Relaxed surfaces of ScNi4As2 (Cmmm)

Miller indices refer to the conventional cell with roughly a = 3.8 Å, b = 13.5 Å, c = 3.8 Å. A slab's termination, or an adsorbate's site, needn't be the most stable one. Unless it was free, the lattice is the bulk crystal's, which may come from another functional.

A (010) slab (8 As, 16 Ni and 4 Sc atoms), relaxed in r2SCAN:
28
Lattice="5.4217 0 0 -0.013 5.4217 0 0 0 27.8921" pbc="T T F"
Sc 0 0 8.218
As 2.711 0 8.553
As -0.007 2.711 8.553
Ni 1.435 1.438 9.903
Ni 4.012 1.407 9.916
Ni 1.397 4.015 9.916
Ni 3.974 3.983 9.903
Ni 0 0 11.385
Ni 2.711 0 11.507
Ni -0.007 2.711 11.507
Ni 2.704 2.711 11.642
As 1.307 1.31 12.703
As 4.102 4.112 12.703
Sc 4.054 1.364 13.946
Sc 1.355 4.057 13.946
As 1.307 1.31 15.189
As 4.102 4.112 15.189
Ni 2.704 2.711 16.25
Ni 2.711 0 16.385
Ni -0.007 2.711 16.385
Ni 0 0 16.507
Ni 1.435 1.438 17.989
Ni 4.012 1.407 17.976
Ni 1.397 4.015 17.976
Ni 3.974 3.983 17.989
As 2.711 0 19.339
As -0.007 2.711 19.339
Sc 0 0 19.674

A (010) slab (4 As, 8 Ni and 2 Sc atoms), relaxed in r2SCAN with the first 5 atoms held:
14
Lattice="3.8383 0 0 0 3.8291 0 0 0 26.6486" pbc="T T F"
Ni 0 0 11.504
Ni 1.919 1.915 11.521
As 0 1.915 12.703
Sc 1.919 0 13.946
As 0 1.915 15.19
Sc 0 0 8.094
As 1.919 1.915 8.349
Ni 1.919 0 9.894
Ni 0 1.915 9.897
Ni 0 0 16.402
Ni 1.919 1.915 16.378
Ni 1.919 0 17.976
Ni 0 1.915 17.998
As 1.919 1.915 19.213
